Relaxed structures: amorphous Ge23Sb21S30Te26

A learned potential made each cell by melting and quenching, and DFT then relaxed it at 0 K.

A cell of the glass, with its volume free (Ge22S29Sb20Te25), relaxed in r2SCAN+rVV10:
96
Lattice="14.1078 0 0 0 14.1078 0 0 0 14.1078" pbc="T T T"
S 11.489 4.258 0.068
Sb 9.358 0.46 0.203
Te 7.36 2.881 0.203
Sb 13.901 5.49 0.284
S 1.583 7.689 0.296
Te 2.62 2.522 0.422
S 2.808 10.734 0.391
Sb 2.537 13.233 0.44
Sb 6.423 12.134 0.783
Ge 12.937 1.085 1.319
Ge 3.491 7.146 1.412
Te 10.845 11.91 1.48
S 7.647 10.154 1.616
Sb 4.695 3.992 1.807
Ge 10.653 5.001 2.085
Te 10.697 7.611 2.105
Sb 13.504 12.672 2.15
S 10.992 1.616 2.235
Ge 8.341 4.123 2.29
Sb 0.691 2.724 2.431
Te 7.519 0.069 2.497
Ge 2.905 10.369 2.602
S 2.895 5.482 2.771
S 7.01 5.939 2.757
S 4.353 8.679 2.81
S 0.898 9.739 3.36
Te 4.187 12.543 3.387
S 1.736 0.759 3.57
Ge 7.994 10.753 3.75
Sb 9.645 12.914 3.871
S 4.778 2.653 3.988
S 8.473 2.839 4.19
Sb 11.655 4.061 4.491
Te 13.889 5.964 4.514
S 12.823 13.039 4.584
S 8.845 9.043 4.878
Ge 5.925 11.395 4.968
Ge 6.51 3.493 5.138
Sb 6.786 6.122 5.245
S 12.319 9.113 5.231
Ge 0.442 0.177 5.295
Ge 0.103 10.519 5.498
Sb 1.797 3.963 5.723
Te 3.844 6.255 5.715
Te 10.173 6.072 5.802
S 13.743 2.081 6.11
S 6.991 13.068 6.204
Sb 10.583 10.373 6.343
Sb 4.228 0.457 6.603
Te 4.497 10.006 6.617
Te 1.941 12.806 6.825
Ge 13.882 6.557 7.104
S 6.436 2.522 7.19
Te 10.144 0.8 7.309
Te 1.375 8.647 7.284
Ge 6.909 9.234 7.544
S 2.864 2.342 7.59
S 1.102 4.904 7.928
Ge 7.227 11.731 8.032
Ge 12.61 1.369 8.229
S 9.984 8.707 8.155
Ge 9.586 3.264 8.271
Sb 11.496 6.086 8.335
Ge 4.696 3.474 8.388
Sb 4.35 6.101 8.533
Te 12.637 11.605 8.535
Te 7.224 5.994 8.62
S 11.967 3.669 8.772
S 9.286 12.103 8.946
Ge 4.376 0.076 9.279
Ge 0.723 10.255 9.375
Ge 9.233 10.035 9.848
S 6.336 13.087 9.794
Te 6.735 9.111 10.311
S 3.56 10.769 10.413
Sb 2.32 12.893 10.512
Te 4.89 2.28 10.648
Te 9.158 3.107 11.019
Te 0.069 8.318 11.152
Ge 12.162 11.91 11.166
Te 0.669 2.093 11.396
Sb 7.097 4.933 11.368
Sb 0.094 5.002 11.436
Te 10.99 0.191 11.471
S 2.533 5.258 11.641
Sb 5.597 11.467 11.623
Te 10.486 10.032 12.043
Sb 2.819 7.619 12.211
Ge 10.903 5.702 12.279
S 3.799 13.645 12.461
Ge 13.154 0.745 12.902
Te 8.571 6.786 12.884
Te 0.133 12.37 13.022
S 7.932 12.851 13.062
S 4.842 6.545 13.937
Te 12.219 7.737 13.869

A cell of the glass, with its volume free (Ge24S31Sb22Te27), relaxed in r2SCAN+rVV10:
104
Lattice="14.5184 0 0 0 14.5184 0 0 0 14.5184" pbc="T T T"
Ge 0.32 6.006 0.051
S 13.134 1.294 0.215
Sb 11.899 3.423 0.244
S 4.777 12.714 0.174
S 0.056 12.548 0.384
Sb 4.347 0.568 0.714
Sb 7.754 3.115 0.778
Te 1.491 8.125 1.126
Sb 7.481 6.934 1.22
Te 9.052 9.278 1.203
S 13.52 4.905 1.474
Ge 11.035 7.336 1.49
Sb 3.854 5.895 1.658
Te 10.748 12.937 1.727
Te 7.132 0.652 2.004
Sb 13.813 9.753 2.072
Ge 12.243 0.578 2.16
Sb 3.774 11.983 2.332
S 2.854 14.254 2.548
Te 5.735 3.99 2.631
Te 10.792 2.623 2.815
Te 5.724 8.155 3.112
S 12.486 8.045 3.188
Sb 2.438 2.808 3.409
S 2.265 5.268 3.44
Te 9.49 5.918 3.473
S 5.768 12.539 3.819
Sb 14.162 0.103 4.035
S 0.078 2.541 4.146
S 1.683 10.894 4.39
S 12.809 11.743 4.633
S 9.186 9.426 4.893
Ge 0.794 7.928 5.032
S 5.487 1.407 5.143
Sb 7.746 7.435 5.052
Te 9.117 13.343 5.332
Ge 4.931 13.794 5.467
S 12.428 0.594 5.75
Ge 12.959 4.964 5.67
S 3.118 8.056 5.66
Ge 3.627 10.344 5.72
Ge 11.928 9.122 5.84
Te 4.858 4.952 6.046
Ge 11.636 13.037 6.012
Te 8.614 3.171 6.128
Sb 7.708 10.972 6.141
S 2.805 13.76 6.104
Sb 3.458 2.472 6.174
Ge 0.263 11.502 6.155
S 0.495 5.928 6.393
S 14.204 9.24 6.797
Te 11.235 6.633 7.018
Ge 7.374 0.873 7.359
S 5.798 13.072 7.449
Ge 3.263 6.633 7.66
Ge 10.563 2.303 7.914
Te 13.339 3.318 7.902
Sb 6.923 4.503 7.998
S 2.864 10.672 7.958
Ge 10.974 10.026 8.129
Ge 3.544 12.789 8.119
S 8.785 10.715 8.37
Te 12.02 12.439 8.546
Ge 0.744 6.916 8.615
Te 0.941 0.425 8.808
Ge 6.534 8.986 9.001
Te 5.63 2.252 9.168
Ge 12.701 6.788 9.244
Te 9.268 0.145 9.305
S 4.971 7.048 9.251
Te 1.736 4.521 9.578
Ge 0.187 12.067 9.585
S 10.001 3.724 9.707
Ge 12.108 4.506 9.949
S 8.231 7.529 9.88
Sb 13.06 0.979 10.242
Ge 11.582 8.777 10.226
Sb 7.424 12.566 10.372
Sb 3.209 14.322 10.463
S 13.537 9.877 10.688
S 6.085 10.242 10.948
S 2.355 8.165 11.144
Sb 3.478 6.006 11.248
Sb 7.828 1.707 11.403
S 13.622 13.319 11.511
Ge 9.48 8.263 11.647
Te 2.496 11.78 11.64
Sb 6.982 5.693 11.671
Te 13.549 3.255 11.848
Te 9.709 11.905 11.911
S 6.451 14.257 12.119
Sb 0.422 8.934 12.614
S 13.795 6.705 12.701
Te 9.548 5.909 12.923
Sb 7.731 9.889 12.994
Ge 0.895 13.347 13.011
Te 1.966 1.129 13.086
Te 5.839 3.332 13.21
S 9.47 1.217 13.449
Te 5.714 7.587 13.423
Te 2.393 4.558 13.943
Ge 12.321 12.417 14.006
Te 12.281 9.666 14.23
Sb 8.493 13.681 14.323

A cell of the glass, with its volume free (Ge22S29Sb20Te25), relaxed in r2SCAN+rVV10:
96
Lattice="14.1798 0 0 0 14.1798 0 0 0 14.1798" pbc="T T T"
Sb 0.638 9.055 0.543
Sb 8.992 10.954 0.487
Ge 10.892 3.456 0.635
S 1.614 11.374 0.678
Ge 3.634 1.569 0.771
Te 10.315 13.385 0.85
Ge 6.387 0.127 0.922
Sb 11.769 9.879 0.882
S 12.358 1.847 1.293
Ge 12.197 5.396 1.419
S 4.342 9.152 1.438
Sb 2.815 7.227 1.49
Te 10.517 7.423 1.605
S 5.739 12.164 1.587
S 1.901 0.7 2.021
Te 8.868 2.876 2.15
S 5.26 1.516 2.346
Ge 8.018 5.419 2.325
Te 5.253 5.129 2.627
Ge 1.337 11.772 2.863
S 13.511 12.815 3.123
S 13.071 4.831 3.434
Te 8.778 10.484 3.395
Ge 6.75 12.121 3.549
Sb 13.15 2.321 3.567
Sb 3.293 13.517 3.601
Sb 12.327 10.701 3.678
Te 0.658 9.381 3.885
S 7.695 14.121 3.92
S 6.33 8.336 3.986
Sb 9.96 13.142 4.148
Sb 2.392 3.885 4.376
S 8.16 5.243 4.747
Ge 6.122 6.267 4.807
Te 10.666 2 5.095
S 5.314 11.534 5.162
S 11.095 7.975 5.377
S 4.356 2.934 5.544
Te 2.474 6.502 5.513
Ge 6.409 9.64 5.793
Ge 10.322 5.809 5.944
S 0.715 3.085 6.058
Te 1.908 13.88 6.069
S 9.512 12.494 6.588
Ge 8.518 10.492 6.869
Ge 14.11 5.108 6.983
Sb 4.752 5.982 7.09
Sb 1.691 10.701 7.112
Te 13.242 11.935 7.179
Ge 10.3 8.835 7.282
Sb 3.264 1.807 7.476
Sb 7.476 2.448 7.492
Sb 12.003 1.419 7.597
Te 4.859 8.75 7.682
Te 0.174 8.345 7.939
Te 5.683 0.355 8.072
S 12.15 3.846 8.093
Te 8.796 6.81 8.079
Sb 12.218 9.904 8.924
S 1.146 4.905 9.044
Te 9.56 1.262 9.062
Te 7.148 10.932 9.089
S 2.795 11.454 9.225
S 0.673 1.016 9.38
Te 6.809 3.986 9.8
S 3.19 7.767 9.994
S 12.085 6.294 10.148
Sb 9.346 12.361 10.137
Ge 0.21 12.871 10.086
Ge 13.264 4.13 10.254
Ge 9.644 4.827 10.265
Ge 0.906 7 10.275
Ge 2.738 9.807 10.787
S 3.29 2.757 11.347
Sb 7.752 8.188 11.292
Ge 1.54 1.337 11.385
Sb 5.753 1.638 11.491
Te 12.113 13.377 11.57
Te 10.053 9.846 11.664
Te 0.365 9.799 11.914
S 4.471 10.555 11.998
Te 7.499 13.159 12.085
S 1.784 13.382 12.086
S 9.067 6.176 12.163
Te 10.683 3.001 12.288
Sb 11.587 7.098 12.427
S 0.285 2.11 13.02
Te 3.393 6.685 12.96
Te 6.067 3.724 13.391
Ge 4.772 8.847 13.441
S 4.627 0.026 13.525
Ge 3.339 3.707 13.597
S 6.966 8.454 13.624
Sb 13.978 13.889 13.648
Te 13.947 5.791 13.736
Ge 8.526 0.944 13.832

A cell of the glass, with its volume free (Ge24S31Sb22Te27), relaxed in r2SCAN+rVV10:
104
Lattice="14.5246 0 0 0 14.5246 0 0 0 14.5246" pbc="T T T"
Sb 11.641 5.168 0.283
Ge 0.772 8.67 0.287
Te 9.968 13.183 0.268
S 6.825 1.124 1.027
Te 3.62 13.203 1.004
Te 2.379 6.56 1.095
S 6.873 7.628 1.131
S 11.064 2.995 1.346
S 3.556 2.563 1.697
Sb 1.255 0.957 1.842
Sb 5.843 5.471 1.763
S 0.112 3.241 1.99
Sb 6.453 11.92 2.107
Te 13.072 14.301 2.246
Ge 12.761 2.292 2.739
Sb 8.355 4.193 2.655
S 5.027 10.051 2.703
Sb 12.57 8.855 3.14
S 8.52 10.802 3.2
Te 9.646 6.593 3.333
Te 0.628 10.011 3.307
Te 9.163 0.227 3.506
Te 13.731 6.3 3.539
Sb 4.3 2.684 4.183
S 5.407 0.47 4.396
S 11.53 11.996 4.482
Ge 7.518 9.149 4.717
Ge 3.796 10.43 4.661
Ge 9.307 12.426 4.71
Sb 14.493 12.395 4.745
Te 2.761 12.948 4.725
Te 1.535 2.184 4.955
Ge 7.413 1.219 5.134
Te 12.021 2.908 5.154
Ge 11.581 5.656 5.162
Te 4.588 6.828 5.217
Te 7.604 3.796 5.376
Ge 1.515 6.04 5.457
Ge 11.623 9.942 5.507
S 9.455 9.518 6.27
Te 5.965 10.923 6.414
Ge 3.297 8.759 6.736
S 13.84 0.077 6.802
S 12.615 7.43 6.793
Sb 11.367 0.241 6.88
S 1.228 7.763 6.891
S 0.155 10.992 6.92
S 7.935 0.281 7.115
Ge 8.686 11.657 7.092
Ge 2.346 1.306 7.266
Te 4.562 2.701 7.342
S 7.782 6.99 7.685
Ge 0.686 4.604 7.756
Sb 5.489 6.019 7.845
Ge 12.713 9.733 7.776
Sb 2.921 13.312 7.953
S 10.56 4.859 8.136
Te 11.233 12.323 8.543
Sb 0.022 12.868 8.574
Ge 12.037 6.455 8.675
Sb 6.199 0.903 8.81
S 2.652 5.415 8.762
S 1.161 2.448 8.892
S 4.61 8.113 8.883
Ge 6.528 9.442 8.871
Sb 10.705 1.934 9.301
S 13.798 5.34 9.589
Sb 8.833 5.901 9.639
Te 7.159 3.263 9.943
Ge 3.108 3.419 10.029
Te 10.78 8.01 10.258
Te 1.208 10.528 10.417
Sb 1.325 6.954 10.639
Te 3.542 14.346 10.62
S 9.341 0.21 10.658
Te 12.985 1.019 10.674
Ge 7.076 12.703 10.725
Te 5.041 10.798 10.921
Ge 10.988 13.055 11.241
S 8.948 11.348 11.443
S 3.84 7.056 11.749
Sb 13.413 10.008 11.875
Sb 1.189 13.439 11.852
Te 1.396 4.521 12.125
S 7.496 7.847 12.104
Sb 9.39 2.125 12.355
S 6.472 13.944 12.625
S 14.254 7.807 12.717
S 12.419 4.069 12.77
Sb 5.313 8.794 12.987
Sb 12.132 1.663 13.334
Ge 3.376 5.635 13.453
Te 1.287 1.26 13.55
Te 5.683 4.402 13.666
Ge 8.941 11.101 13.695
Ge 8.071 0.345 13.871
Ge 1.955 11.93 13.903
S 9.222 5.225 14.022
Ge 8.452 7.34 14.073
S 2.669 9.835 14.068
Te 13.792 11.658 14.246
Sb 4.544 1.2 14.341
S 6.813 10.905 14.358
Te 10.392 9.062 14.451

A cell of the glass, with its volume free (Ge22S29Sb20Te25), relaxed in r2SCAN+rVV10:
96
Lattice="14.1255 0 0 0 14.1255 0 0 0 14.1255" pbc="T T T"
Ge 10.322 5.857 0.223
Sb 3.904 9.645 0.242
S 7.229 9.249 0.408
Te 2.414 1.461 0.946
Ge 1.598 5.711 0.963
Te 4.283 6.875 1.22
Te 12.487 4.733 1.251
Ge 0.097 8.946 1.292
S 9.324 11.775 1.48
Ge 3.785 13.202 1.667
Te 8.253 5.837 1.819
S 2.092 10.052 1.787
Te 9.503 1.844 2.122
Sb 12.135 0.717 2.298
Sb 4.286 3.055 2.378
Ge 7.627 13.417 2.482
Sb 8.175 9.612 2.726
S 0.883 7.16 2.828
Te 1.486 13.216 3.237
Ge 12.961 6.296 3.338
S 11.465 7.94 3.258
Te 5.117 0.603 3.542
Te 6.03 11.315 3.489
Te 11.939 12.353 3.513
Ge 12.523 2.626 4.299
Te 2.191 3.692 4.27
Te 6.377 7.544 4.275
Ge 8.993 1.761 4.673
S 8.646 13.606 4.783
Ge 2.567 0.867 5.193
Ge 4.389 9.214 5.162
Sb 1.705 11.098 5.218
S 7.113 2.732 5.47
S 9.344 6.059 5.511
Sb 11.934 8.928 5.49
S 9.792 10.14 5.484
Sb 4.305 5.013 5.733
S 10.679 2.539 5.83
Te 13.329 5.453 5.757
Ge 12.789 13.162 5.847
Te 13.987 1.295 6.165
Te 2.687 7.223 6.271
S 3.379 12.585 6.366
Sb 6.888 12.905 6.457
Sb 7.888 7.86 6.649
Ge 11.184 6.645 6.732
S 13.999 11.557 6.84
S 10.901 13.338 7.044
S 5.614 9.697 7.153
Ge 6.583 1.358 7.289
S 4.322 1.481 7.324
Ge 10.6 11.06 7.621
Sb 8.587 4.39 7.704
S 6.694 6.023 7.972
S 1.605 3.635 8.417
Sb 4.098 3.738 8.389
Ge 3.111 12.289 8.607
Sb 4.23 8.424 8.73
Te 8.262 11.828 8.712
S 2.42 10.186 8.943
Te 0.216 7.237 9.11
Sb 10.867 5.554 9.246
S 1.393 13.614 9.166
Te 12.132 2.523 9.341
Te 7.413 2.44 9.551
S 4.967 12.919 9.629
Sb 10.357 0.148 9.675
Te 10.452 8.422 9.894
S 12.229 12.629 10.043
Ge 1.317 5.094 10.092
Te 3.695 5.724 11.027
S 3.518 1.672 11.09
Te 5.808 9.164 11.232
Ge 1.943 0.076 11.253
Sb 14.105 10.312 11.406
Sb 12.774 7.712 11.462
Sb 7.324 6.704 11.566
Ge 4.736 11.816 11.697
S 0.32 4.347 11.944
Sb 12.274 2.843 12.114
Sb 2.353 8.705 12.1
S 9.28 10.7 12.109
Te 9.751 4.519 12.183
Ge 12.547 13.186 12.174
Ge 9.206 8.457 12.328
S 0.064 0.709 12.363
S 2.644 12.501 12.472
Te 10.334 0.33 12.669
Sb 3.202 3.398 12.82
Te 6.467 13.257 13.279
S 13.115 11.419 13.406
Te 6.008 3.26 13.533
S 0.8 7.438 13.638
S 10.774 8.043 13.918
Ge 8.005 11.252 13.861
Ge 6.428 5.826 13.995

A cell of the glass, with its volume free (Ge24S31Sb22Te27), relaxed in r2SCAN+rVV10:
104
Lattice="14.4776 0 0 0 14.4776 0 0 0 14.4776" pbc="T T T"
S 12.845 13.423 0.109
S 10.594 5.407 0.165
Te 2.399 7.14 0.162
S 9.053 8.475 0.234
S 7.118 4.589 0.307
S 7.185 11.193 0.253
Te 12.924 8.709 0.637
Sb 10.581 12.401 0.582
Sb 9.225 3.545 1.242
Sb 5.08 10.249 1.158
S 13.723 5.077 1.539
Sb 1.799 3.858 1.725
Te 1.202 11.535 1.651
Sb 10.63 7.434 1.778
Te 4.358 2.439 1.926
Sb 5.382 5.189 2.149
Te 7.528 0.823 2.388
Te 11.843 1.788 2.526
Ge 10.026 14.34 2.465
S 4.985 12.157 2.697
Te 6.658 8.299 2.836
Sb 2.275 8.365 2.801
Te 11.056 10.664 2.776
Sb 0.558 0.5 3.132
S 9.155 4.807 3.454
Ge 2.899 12.075 3.518
Sb 13.978 7.982 3.58
S 0.905 2.825 3.793
Sb 13.976 10.896 4
Ge 6.862 4.092 4.236
Te 3.179 6.063 4.414
S 2.755 14.209 4.362
Ge 8.239 11.539 4.588
Sb 10.233 2.967 4.936
Te 9.787 13.745 5.034
Sb 5.249 7.853 5.257
Te 12.262 4.867 5.356
Te 2.239 10.412 5.382
Te 13.704 14.32 5.485
S 6.864 5.981 5.749
Te 4.678 2.673 5.915
Te 10.127 7.93 5.892
Te 5.88 12.053 6.078
Sb 6.84 0.562 6.298
Te 0.172 7.461 6.408
Ge 9.65 10.553 6.496
Ge 1.712 13.531 6.554
Te 12.262 11.106 6.733
Sb 13.734 3.032 6.944
Ge 12.393 8.503 7.125
Ge 2.309 3.077 7.211
Te 8.275 3.14 7.388
Ge 5.958 4.64 7.614
Te 11.525 1.435 7.912
S 2.252 0.854 7.973
Sb 10.006 5.85 8.254
S 3.302 8.978 8.444
S 9.264 11.252 8.64
S 6.931 8.459 8.704
Ge 6.051 12.241 8.729
S 6.788 14.441 8.651
S 13.901 4.323 9.083
S 0.223 10.897 9.082
S 3.107 3.77 9.329
Sb 14.138 13.3 9.272
Ge 7.568 6.305 9.402
Sb 2.239 6.934 9.37
S 3.824 12.615 9.409
Te 11.903 7.607 9.515
Ge 4.401 1.793 9.586
Ge 4.989 8.437 9.793
Ge 11.192 10.49 9.905
Sb 0.053 2.194 10.179
Ge 10.762 2.361 10.289
Ge 7.401 10.739 10.45
S 10.561 4.638 10.531
S 4.405 6.461 10.56
Te 11.604 13.152 10.745
Ge 8.702 0.846 10.79
Te 6.98 3.025 10.859
Ge 1.21 10.341 11.009
S 1.101 8.112 11.231
Ge 3.482 11.405 11.229
S 7.19 12.961 11.55
S 0.712 13.72 11.54
S 5.068 9.825 11.593
S 12.572 1.972 11.694
S 8.092 6.767 11.688
S 3.603 1.376 11.863
S 9.931 10.254 11.903
Sb 2.021 3.362 11.969
Ge 8.862 4.552 12.257
Te 13.732 5.468 12.256
Ge 13.442 12.697 12.549
Sb 10.245 7.95 12.601
S 14.202 10.598 12.702
Te 9.45 1.018 13.416
Sb 5.418 2.807 13.468
Te 3.671 12.567 13.584
Ge 6.299 12.907 13.552
Sb 12.745 3.562 14.151
Ge 7.014 0.721 14.281
Te 0.806 1.945 14.293
Ge 14.369 6.621 14.467
